Relaxed point defects in FeSi (Pm-3m)

Each is one defect in a periodic cell, named by the atoms that it adds and removes. Nearby atoms may have rearranged, and its site needn't be the most stable one. Unless it was free, the lattice is the bulk crystal's, which may come from another functional.

Ga in place of one Fe atom (Fe31GaSi32, net moment 0.8 μB), relaxed in r2SCAN:
64
Lattice="5.4538 -5.4538 -5.4538 5.4538 5.4538 -5.4538 5.4538 5.4538 5.4538" pbc="T T T"
Fe 8.18 0.002 -8.175
Si 6.817 -1.358 -6.812
Si 6.817 1.362 -6.812
Si 9.552 1.361 -6.813
Fe 5.457 -2.74 -5.452
Fe 5.458 0.002 -5.452
Fe 8.185 0.002 -5.453
Fe 5.458 2.744 -5.452
Fe 8.189 2.724 -5.452
Fe 10.911 2.729 -5.452
Si 4.098 -1.358 -4.093
Si 6.817 -1.358 -4.093
Si 4.098 1.363 -4.093
Si 6.817 1.362 -4.093
Si 9.552 1.361 -4.092
Si 9.551 4.097 -4.093
Si 12.272 4.096 -4.093
Si 4.041 -4.035 -4.036
Si 4.041 4.04 -4.036
Si 6.874 4.039 -4.036
Fe 2.731 -2.725 -2.725
Fe 5.457 -2.72 -2.721
Fe 2.735 0.002 -2.73
Fe 5.457 0.002 -2.726
Fe 8.18 0.003 -2.73
Fe 2.731 2.729 -2.725
Fe 5.458 2.724 -2.721
Fe 8.185 2.729 -2.726
Fe 10.912 2.733 -2.73
Fe 5.457 5.456 -2.74
Fe 8.189 5.456 -2.721
Fe 10.911 5.456 -2.725
Si 1.42 -1.414 -1.415
Si 4.098 -1.357 -1.358
Si 6.818 -1.357 -1.358
Si 1.421 1.419 -1.415
Si 4.098 1.362 -1.358
Si 6.818 1.361 -1.358
Si 9.495 1.419 -1.415
Si 4.098 4.097 -1.359
Si 6.817 4.096 -1.359
Si 9.552 4.096 -1.358
Si 6.817 6.816 -1.359
Si 9.552 6.817 -1.358
Ga 0.004 0.002 0.001
Fe 2.716 0.002 0.001
Fe 5.458 0.002 0.001
Fe 8.198 0.002 0.001
Fe 2.735 2.734 0.001
Fe 5.458 2.729 0.001
Fe 8.18 2.733 0.002
Fe 5.458 5.456 0.002
Fe 8.185 5.456 0.001
Fe 8.18 8.178 0.002
Si 1.421 1.419 1.418
Si 4.098 1.362 1.361
Si 6.818 1.362 1.361
Si 4.098 4.097 1.362
Si 6.817 4.096 1.361
Si 6.817 6.816 1.361
Fe 2.731 2.729 2.728
Fe 5.458 2.724 2.724
Fe 5.458 5.456 2.743
Si 4.041 4.04 4.039

Ga in place of one Si atom (Fe32GaSi31), relaxed in r2SCAN:
64
Lattice="5.4538 -5.4538 -5.4538 5.4538 5.4538 -5.4538 5.4538 5.4538 5.4538" pbc="T T T"
Si 6.817 1.363 -6.817
Si 9.542 1.363 -6.815
Fe 5.455 0.005 -5.453
Fe 8.18 0.005 -5.453
Fe 5.455 2.721 -5.453
Fe 8.18 2.721 -5.453
Fe 10.908 2.726 -5.448
Si 4.091 -4.09 -4.09
Si 6.817 -1.364 -4.09
Si 4.09 1.363 -4.09
Si 6.817 1.363 -4.09
Si 9.544 1.363 -4.09
Si 6.817 4.091 -4.09
Si 9.546 4.088 -4.09
Si 12.271 4.09 -4.09
Fe 5.428 -2.701 -2.701
Fe 5.455 0.005 -2.728
Fe 8.18 0.005 -2.728
Fe 5.455 2.721 -2.728
Fe 8.18 2.721 -2.728
Fe 10.908 2.726 -2.732
Fe 5.428 5.428 -2.701
Fe 8.207 5.428 -2.701
Fe 10.913 5.455 -2.728
Fe 13.629 5.455 -2.728
Si 4.09 -1.363 -1.363
Si 6.817 -1.361 -1.361
Si 1.363 1.363 -1.363
Si 4.092 1.363 -1.365
Si 6.817 1.363 -1.363
Si 9.542 1.363 -1.365
Si 4.09 4.09 -1.363
Si 6.817 4.088 -1.361
Si 9.544 4.09 -1.363
Si 12.271 4.092 -1.365
Si 6.817 6.817 -1.364
Si 9.546 6.817 -1.361
Fe 2.753 -0.026 -0.026
Fe 5.459 0.001 0.001
Fe 8.175 0.001 0.001
Fe 5.459 2.726 0.001
Fe 8.175 2.726 0.001
Fe 2.753 2.753 -0.026
Fe 10.881 2.753 -0.026
Fe 5.455 5.455 0.005
Fe 8.18 5.455 0.005
Fe 8.18 8.18 0.005
Ga 1.363 1.363 1.363
Si 4.09 1.363 1.363
Si 6.817 1.363 1.363
Si 4.092 4.092 1.363
Si 6.817 4.09 1.363
Si 9.542 4.092 1.363
Si 6.817 6.817 1.363
Si 9.542 9.542 1.363
Fe 5.459 2.726 2.726
Fe 8.175 2.726 2.726
Fe 5.455 5.455 2.721
Fe 8.18 5.455 2.721
Fe 8.18 8.18 2.721
Fe 2.753 2.753 2.753
Si 4.09 4.09 4.09
Si 6.817 4.088 4.088
Fe 5.428 5.428 5.428

Al in place of one Fe atom (AlFe31Si32), relaxed in r2SCAN:
64
Lattice="5.4538 -5.4538 -5.4538 5.4538 5.4538 -5.4538 5.4538 5.4538 5.4538" pbc="T T T"
Fe 8.177 0.002 -8.172
Si 6.815 -1.358 -6.81
Si 6.816 1.363 -6.81
Si 9.554 1.36 -6.813
Fe 5.457 -2.755 -5.452
Fe 5.458 0.003 -5.452
Fe 8.185 0.002 -5.452
Fe 8.192 2.721 -5.452
Fe 10.911 2.729 -5.452
Fe 5.457 2.76 -5.452
Si 4.1 -1.358 -4.095
Si 6.815 -1.358 -4.095
Si 4.1 1.363 -4.095
Si 6.816 1.363 -4.094
Si 9.554 1.36 -4.092
Si 9.551 4.098 -4.095
Si 12.272 4.098 -4.095
Si 4.045 -4.039 -4.039
Si 4.045 4.043 -4.04
Si 6.871 4.043 -4.039
Fe 5.457 5.456 -2.756
Fe 2.731 -2.725 -2.726
Fe 5.458 -2.717 -2.718
Fe 2.738 0.002 -2.733
Fe 5.458 0.002 -2.726
Fe 8.177 0.002 -2.733
Fe 2.731 2.729 -2.726
Fe 5.458 2.721 -2.718
Fe 8.184 2.729 -2.726
Fe 10.911 2.736 -2.733
Fe 8.192 5.456 -2.718
Fe 10.911 5.456 -2.725
Si 1.417 -1.411 -1.411
Si 4.097 -1.356 -1.356
Si 6.818 -1.356 -1.356
Si 1.417 1.415 -1.412
Si 4.097 1.36 -1.356
Si 6.818 1.36 -1.356
Si 9.499 1.415 -1.411
Si 4.1 4.098 -1.359
Si 6.815 4.098 -1.359
Si 9.554 4.096 -1.356
Si 6.815 6.814 -1.359
Si 9.554 6.817 -1.356
Al 0.004 0.002 0.002
Fe 2.7 0.002 0.001
Fe 5.458 0.002 0.001
Fe 8.215 0.002 0.001
Fe 2.738 2.737 0.001
Fe 5.457 2.729 0.001
Fe 8.177 2.736 0.001
Fe 5.458 5.456 0.002
Fe 8.185 5.456 0.001
Fe 8.177 8.175 0.001
Si 1.417 1.415 1.414
Si 4.097 1.36 1.359
Si 6.818 1.36 1.359
Si 4.1 4.098 1.362
Si 6.816 4.098 1.362
Si 6.816 6.814 1.362
Fe 2.731 2.729 2.728
Fe 5.458 2.722 2.721
Fe 5.457 5.456 2.759
Si 4.045 4.043 4.043

Al in place of one Si atom (AlFe32Si31), relaxed in r2SCAN:
64
Lattice="5.4538 -5.4538 -5.4538 5.4538 5.4538 -5.4538 5.4538 5.4538 5.4538" pbc="T T T"
Si 6.817 1.363 -6.817
Si 9.541 1.363 -6.814
Fe 5.455 0.004 -5.452
Fe 8.179 0.004 -5.452
Fe 5.455 2.723 -5.452
Fe 8.179 2.723 -5.452
Fe 10.909 2.725 -5.45
Si 4.109 -4.09 -4.09
Si 6.817 -1.382 -4.09
Si 4.09 1.363 -4.09
Si 6.817 1.363 -4.09
Si 9.544 1.363 -4.09
Si 6.817 4.109 -4.09
Si 9.547 4.087 -4.09
Si 12.271 4.09 -4.09
Fe 5.429 -2.702 -2.702
Fe 5.455 0.004 -2.729
Fe 8.179 0.004 -2.729
Fe 5.455 2.723 -2.729
Fe 8.179 2.723 -2.729
Fe 10.909 2.725 -2.731
Fe 5.429 5.429 -2.702
Fe 8.205 5.429 -2.702
Fe 10.911 5.455 -2.729
Fe 13.631 5.455 -2.729
Si 4.09 -1.363 -1.363
Si 6.817 -1.36 -1.36
Si 4.094 1.363 -1.367
Si 6.817 1.363 -1.363
Si 9.541 1.363 -1.367
Si 4.09 4.09 -1.363
Si 6.817 4.087 -1.36
Si 9.544 4.09 -1.363
Si 12.271 4.094 -1.367
Si 6.817 6.817 -1.382
Si 9.547 6.817 -1.36
Si 1.363 1.363 -1.345
Fe 2.752 -0.025 -0.025
Fe 5.458 0.002 0.002
Fe 8.177 0.002 0.002
Fe 5.458 2.725 0.002
Fe 8.177 2.725 0.002
Fe 2.752 2.752 -0.025
Fe 10.883 2.752 -0.025
Fe 5.455 5.455 0.004
Fe 8.179 5.455 0.004
Fe 8.179 8.179 0.004
Al 1.363 1.363 1.363
Si 4.072 1.363 1.363
Si 6.817 1.363 1.363
Si 4.094 4.094 1.363
Si 6.817 4.09 1.363
Si 9.541 4.094 1.363
Si 6.817 6.817 1.363
Si 9.541 9.541 1.363
Fe 5.458 2.725 2.725
Fe 8.177 2.725 2.725
Fe 5.455 5.455 2.723
Fe 8.179 5.455 2.723
Fe 8.179 8.179 2.723
Fe 2.752 2.752 2.752
Si 4.09 4.09 4.09
Si 6.817 4.087 4.087
Fe 5.429 5.429 5.429

Be in place of one Fe atom (BeFe31Si32), relaxed in r2SCAN:
64
Lattice="5.4538 -5.4538 -5.4538 5.4538 5.4538 -5.4538 5.4538 5.4538 5.4538" pbc="T T T"
Fe 8.185 0.002 -8.18
Si 6.82 -1.362 -6.815
Si 6.821 1.366 -6.816
Si 9.548 1.365 -6.816
Fe 5.457 -2.74 -5.452
Fe 5.458 0.002 -5.452
Fe 8.185 0.002 -5.452
Fe 5.457 2.744 -5.453
Fe 8.184 2.729 -5.452
Fe 10.911 2.729 -5.452
Si 4.095 -4.088 -4.089
Si 4.095 -1.362 -4.09
Si 6.821 -1.362 -4.089
Si 4.095 1.366 -4.09
Si 6.821 1.366 -4.089
Si 9.548 1.365 -4.088
Si 4.095 4.093 -4.09
Si 6.821 4.092 -4.089
Si 9.548 4.093 -4.09
Si 12.276 4.093 -4.09
Fe 2.731 -2.725 -2.726
Fe 5.457 -2.725 -2.726
Fe 2.73 0.002 -2.725
Fe 5.458 0.002 -2.725
Fe 8.185 0.002 -2.725
Fe 2.731 2.729 -2.725
Fe 5.457 2.729 -2.726
Fe 8.184 2.729 -2.726
Fe 10.911 2.728 -2.725
Fe 5.457 5.456 -2.741
Fe 8.184 5.456 -2.726
Fe 10.911 5.456 -2.725
Si 1.367 -1.361 -1.362
Si 4.094 -1.361 -1.361
Si 6.822 -1.361 -1.361
Si 1.368 1.366 -1.362
Si 4.094 1.365 -1.362
Si 6.822 1.365 -1.362
Si 9.549 1.365 -1.361
Si 4.095 4.093 -1.363
Si 6.82 4.093 -1.362
Si 9.549 4.092 -1.361
Si 6.821 6.819 -1.362
Si 9.549 6.82 -1.361
Be 0.005 0.003 0.002
Fe 2.715 0.002 0.001
Fe 5.458 0.002 0.002
Fe 8.2 0.002 0.001
Fe 2.73 2.729 0.001
Fe 5.458 2.729 0.001
Fe 8.185 2.728 0.001
Fe 5.458 5.456 0.001
Fe 8.185 5.456 0.001
Fe 8.185 8.183 0.001
Si 1.368 1.366 1.365
Si 4.094 1.365 1.364
Si 6.822 1.365 1.364
Si 4.095 4.093 1.366
Si 6.821 4.093 1.365
Si 6.821 6.819 1.365
Fe 2.73 2.729 2.728
Fe 5.457 2.729 2.729
Fe 5.457 5.456 2.744
Si 4.095 4.094 4.093

Be in place of one Si atom (BeFe32Si31), relaxed in r2SCAN:
64
Lattice="5.4538 -5.4538 -5.4538 5.4538 5.4538 -5.4538 5.4538 5.4538 5.4538" pbc="T T T"
Fe 8.181 0.004 -8.181
Si 6.821 -1.363 -6.814
Si 6.821 1.366 -6.816
Si 9.55 1.366 -6.818
Fe 5.46 0.005 -5.45
Fe 8.183 0.005 -5.45
Fe 5.46 2.726 -5.45
Fe 8.183 2.726 -5.45
Fe 10.914 2.727 -5.449
Si 4.144 -4.088 -4.089
Si 4.097 -1.363 -4.089
Si 6.821 -1.412 -4.089
Si 4.094 1.366 -4.089
Si 6.821 1.365 -4.089
Si 9.548 1.366 -4.089
Si 4.096 4.095 -4.089
Si 6.821 4.143 -4.089
Si 9.546 4.095 -4.089
Si 12.275 4.093 -4.089
Fe 2.727 -2.727 -2.728
Fe 5.443 -2.711 -2.712
Fe 2.729 0.004 -2.729
Fe 5.46 0.005 -2.727
Fe 8.183 0.005 -2.727
Fe 2.729 2.727 -2.729
Fe 5.46 2.726 -2.728
Fe 8.183 2.725 -2.727
Fe 10.914 2.727 -2.729
Fe 5.444 5.442 -2.712
Fe 8.198 5.442 -2.712
Fe 10.914 5.458 -2.728
Si 1.367 -1.359 -1.36
Si 4.094 -1.361 -1.362
Si 6.821 -1.363 -1.364
Si 4.092 1.366 -1.36
Si 6.821 1.366 -1.362
Si 9.55 1.366 -1.36
Si 4.095 4.093 -1.362
Si 6.821 4.095 -1.364
Si 9.548 4.092 -1.362
Si 6.821 6.819 -1.413
Si 9.546 6.819 -1.364
Si 1.367 1.366 -1.312
Fe 2.744 -0.012 -0.013
Fe 5.461 0.005 0.004
Fe 8.181 0.004 0.004
Fe 2.744 2.743 -0.013
Fe 5.461 2.727 0.004
Fe 8.181 2.727 0.004
Fe 10.897 2.743 -0.012
Fe 5.46 5.458 0.005
Fe 8.183 5.458 0.005
Fe 8.183 8.181 0.005
Be 1.367 1.365 1.365
Si 4.044 1.366 1.365
Si 6.821 1.366 1.365
Si 4.092 4.09 1.365
Si 6.821 4.093 1.365
Si 6.821 6.82 1.365
Fe 2.744 2.743 2.742
Fe 5.461 2.727 2.726
Fe 5.46 5.458 2.725
Si 4.095 4.093 4.092
Fe 5.444 5.442 5.441

P in place of one Fe atom (Fe31PSi32, net moment 1.3 μB), relaxed in r2SCAN:
64
Lattice="5.4538 -5.4538 -5.4538 5.4538 5.4538 -5.4538 5.4538 5.4538 5.4538" pbc="T T T"
Si 9.546 1.369 -6.835
Si 12.275 1.378 -6.814
Fe 5.48 -2.818 -5.454
Fe 5.459 -0.055 -5.451
Fe 8.186 -0.004 -5.472
Fe 8.172 2.723 -5.455
Fe 10.893 2.73 -5.445
P 5.693 -5.209 -5.21
Si 4.092 -1.38 -4.086
Si 6.821 -1.359 -4.077
Si 6.815 1.332 -4.092
Si 9.544 1.356 -4.111
Si 9.537 4.086 -4.093
Si 12.254 4.087 -4.102
Si 6.869 3.973 -4.039
Si 6.977 -3.914 -3.914
Fe 5.48 5.454 -2.818
Fe 5.443 -2.698 -2.699
Fe 5.439 0.009 -2.725
Fe 8.175 0.002 -2.739
Fe 5.453 2.717 -2.734
Fe 8.197 2.706 -2.714
Fe 10.906 2.72 -2.738
Fe 8.207 5.447 -2.71
Fe 10.906 5.435 -2.724
Fe 13.627 5.449 -2.737
Si 4.065 -1.356 -1.357
Si 6.806 -1.359 -1.36
Si 9.535 1.32 -1.378
Si 4.084 1.362 -1.368
Si 6.8 1.353 -1.368
Si 4.108 4.105 -1.394
Si 6.816 4.089 -1.376
Si 12.27 4.078 -1.366
Si 9.561 6.803 -1.352
Si 12.262 6.799 -1.367
Si 9.562 4.06 -1.349
Fe 5.459 5.457 -0.055
Fe 2.649 0.025 0.024
Fe 5.397 0.005 0.004
Fe 8.097 -0.006 -0.007
Fe 2.753 2.744 -0.007
Fe 5.452 2.73 -0.019
Fe 8.173 2.718 -0.006
Fe 8.186 5.437 -0.005
Fe 10.905 8.092 -0.004
Fe 8.175 8.169 0.001
Si 4.107 4.102 1.349
Si 6.808 4.087 1.345
Si 6.815 6.816 1.331
Si 9.535 9.531 1.319
Si 4.106 1.372 1.372
Si 6.788 1.361 1.361
Si 9.434 1.429 1.428
Si 9.544 6.797 1.355
Fe 5.451 5.45 2.638
Fe 5.457 2.717 2.716
Fe 8.133 2.741 2.74
Fe 8.172 5.453 2.723
Fe 8.197 8.195 2.705
Fe 2.81 2.779 2.779
Si 6.869 6.87 3.972
Si 6.768 4.084 4.083
Si 4.174 4.169 4.168

P in place of one Si atom (Fe32PSi31), relaxed in r2SCAN:
64
Lattice="5.4538 -5.4538 -5.4538 5.4538 5.4538 -5.4538 5.4538 5.4538 5.4538" pbc="T T T"
Fe 8.185 0 -8.177
Si 6.821 -1.364 -6.813
Si 6.821 1.366 -6.816
Si 9.551 1.366 -6.819
Fe 5.456 0.001 -5.454
Fe 8.187 0.001 -5.454
Fe 5.456 2.73 -5.454
Fe 8.187 2.73 -5.454
Fe 10.909 2.731 -5.453
Fe 5.475 -2.742 -5.435
Si 4.097 -1.364 -4.089
Si 6.821 -1.329 -4.089
Si 4.094 1.366 -4.089
Si 6.821 1.366 -4.089
Si 9.548 1.366 -4.089
Si 4.097 4.096 -4.089
Si 6.821 4.06 -4.089
Si 9.545 4.096 -4.089
Si 12.275 4.093 -4.089
Fe 2.732 -2.723 -2.723
Fe 5.475 -2.742 -2.743
Fe 2.733 0 -2.724
Fe 5.456 0.001 -2.723
Fe 8.187 0.001 -2.723
Fe 2.733 2.731 -2.725
Fe 5.456 2.73 -2.723
Fe 8.187 2.73 -2.723
Fe 10.91 2.731 -2.724
Fe 5.475 5.473 -2.743
Fe 8.167 5.473 -2.743
Fe 10.91 5.454 -2.723
Si 1.367 -1.358 -1.359
Si 4.094 -1.361 -1.362
Si 6.821 -1.364 -1.365
Si 4.091 1.366 -1.359
Si 6.821 1.366 -1.362
Si 9.551 1.366 -1.359
Si 4.094 4.093 -1.362
Si 6.821 4.096 -1.365
Si 9.548 4.092 -1.362
Si 9.545 6.819 -1.365
Si 6.821 6.819 -1.33
Fe 0.021 0.019 0.019
Fe 2.713 0.02 0.019
Fe 5.456 0 -0.001
Fe 8.185 0 -0.001
Fe 2.713 2.712 0.019
Fe 5.457 2.731 -0.001
Fe 8.185 2.731 -0.001
Fe 5.456 5.454 0
Fe 8.187 5.454 0
Fe 8.187 8.185 0
P 1.367 1.365 1.365
Si 4.126 1.366 1.365
Si 6.821 1.366 1.365
Si 9.515 1.366 1.365
Si 4.091 4.089 1.365
Si 6.821 4.093 1.365
Si 6.821 6.819 1.365
Fe 2.713 2.712 2.711
Fe 5.457 2.731 2.73
Fe 5.456 5.454 2.729
Si 4.094 4.093 4.092
Si 6.821 6.819 4.059

V in place of one Fe atom (Fe31Si32V, net moment 1.1 μB), relaxed in r2SCAN:
64
Lattice="5.4538 -5.4538 -5.4538 5.4538 5.4538 -5.4538 5.4538 5.4538 5.4538" pbc="T T T"
Si 9.536 1.377 -9.522
Fe 8.167 0.002 -8.161
Si 6.815 -1.359 -6.811
Si 6.815 1.364 -6.811
Si 9.552 1.362 -6.811
Fe 5.458 -2.678 -5.453
Fe 5.458 0.002 -5.452
Fe 8.183 0.002 -5.452
Fe 5.458 2.681 -5.452
Fe 8.199 2.715 -5.452
Fe 10.911 2.731 -5.452
Si 4.1 -1.36 -4.094
Si 6.815 -1.359 -4.093
Si 4.1 1.364 -4.094
Si 6.815 1.364 -4.093
Si 9.552 1.362 -4.094
Si 4.082 4.081 -4.067
Si 6.833 4.081 -4.068
Si 9.55 4.098 -4.094
Si 12.273 4.098 -4.094
Si 6.833 6.831 -4.068
Fe 2.731 -2.725 -2.726
Fe 5.458 -2.708 -2.707
Fe 2.748 0.002 -2.744
Fe 5.458 0.002 -2.725
Fe 8.168 0.002 -2.743
Fe 2.731 2.729 -2.726
Fe 5.458 2.712 -2.707
Fe 8.185 2.729 -2.725
Fe 10.911 2.746 -2.744
Fe 5.458 5.456 -2.668
Fe 8.201 5.456 -2.708
Fe 10.911 5.456 -2.726
Si 4.096 -1.356 -1.358
Si 6.819 -1.356 -1.357
Si 4.096 1.36 -1.358
Si 6.819 1.36 -1.357
Si 9.536 1.377 -1.383
Si 4.098 4.096 -1.357
Si 6.817 4.096 -1.357
Si 9.554 4.094 -1.357
Si 6.817 6.816 -1.357
Si 9.554 6.817 -1.357
V 0.004 0.002 0.002
Fe 2.778 0.003 0.001
Fe 5.457 0.002 0.001
Fe 8.137 0.002 0.002
Fe 2.745 2.743 0.001
Fe 5.458 2.727 0.002
Fe 8.171 2.743 0.001
Fe 5.458 5.456 0.002
Fe 8.187 5.456 0.001
Fe 8.171 8.169 0.001
Si 4.096 1.36 1.36
Si 6.819 1.36 1.36
Si 4.098 4.096 1.36
Si 6.817 4.096 1.36
Si 6.817 6.816 1.359
Fe 2.731 2.729 2.728
Fe 5.458 2.712 2.71
Fe 5.458 5.456 2.671
Si 4.083 4.081 4.071
Si 6.833 4.081 4.071
Si 6.833 6.831 4.07

V in place of one Si atom (Fe32Si31V, net moment 1.5 μB), relaxed in r2SCAN:
64
Lattice="5.4538 -5.4538 -5.4538 5.4538 5.4538 -5.4538 5.4538 5.4538 5.4538" pbc="T T T"
Fe 8.184 0.004 -8.181
Si 6.821 1.367 -6.818
Si 9.538 1.366 -6.808
Fe 5.459 0.001 -5.451
Fe 8.182 0.002 -5.455
Fe 8.183 2.729 -5.451
Fe 10.909 2.727 -5.452
Fe 5.463 2.726 -5.447
Si 4.098 -4.09 -4.091
Si 6.83 -1.371 -4.08
Si 4.092 1.366 -4.089
Si 6.822 1.366 -4.088
Si 9.546 1.366 -4.088
Si 6.819 4.097 -4.09
Si 9.556 4.083 -4.088
Si 12.276 4.091 -4.089
Fe 2.735 -2.726 -2.727
Fe 5.427 -2.715 -2.716
Fe 2.729 0.004 -2.726
Fe 5.455 0.002 -2.727
Fe 8.182 0.029 -2.728
Fe 2.729 2.727 -2.721
Fe 5.459 2.728 -2.727
Fe 8.183 2.733 -2.727
Fe 10.913 2.728 -2.726
Fe 5.442 5.44 -2.709
Fe 8.194 5.425 -2.716
Fe 10.911 5.454 -2.728
Si 4.094 -1.363 -1.364
Si 6.83 -1.359 -1.359
Si 1.366 1.364 -1.358
Si 4.102 1.366 -1.372
Si 6.822 1.366 -1.364
Si 9.538 1.366 -1.372
Si 4.092 4.091 -1.362
Si 6.822 4.083 -1.354
Si 9.546 4.092 -1.364
Si 12.275 4.1 -1.372
Si 6.83 6.829 -1.371
Si 9.551 6.828 -1.359
Fe 2.747 -0.014 -0.014
Fe 5.457 0.003 0.002
Fe 8.181 0.007 0.006
Fe 2.741 2.739 -0.029
Fe 5.458 2.727 -0.001
Fe 8.184 2.727 0.003
Fe 10.896 2.746 -0.014
Fe 5.459 5.457 0.001
Fe 8.183 5.454 0.001
Fe 8.182 8.18 0.028
V 1.374 1.372 1.371
Si 4.085 1.375 1.374
Si 6.821 1.367 1.366
Si 4.097 4.095 1.374
Si 6.821 4.091 1.366
Si 9.538 4.1 1.365
Si 6.822 6.821 1.365
Si 9.538 9.536 1.365
Fe 5.485 2.726 2.725
Fe 5.463 5.461 2.725
Fe 2.754 2.752 2.751
Si 4.09 4.088 4.087
Si 6.822 4.083 4.082
Fe 5.439 5.437 5.436
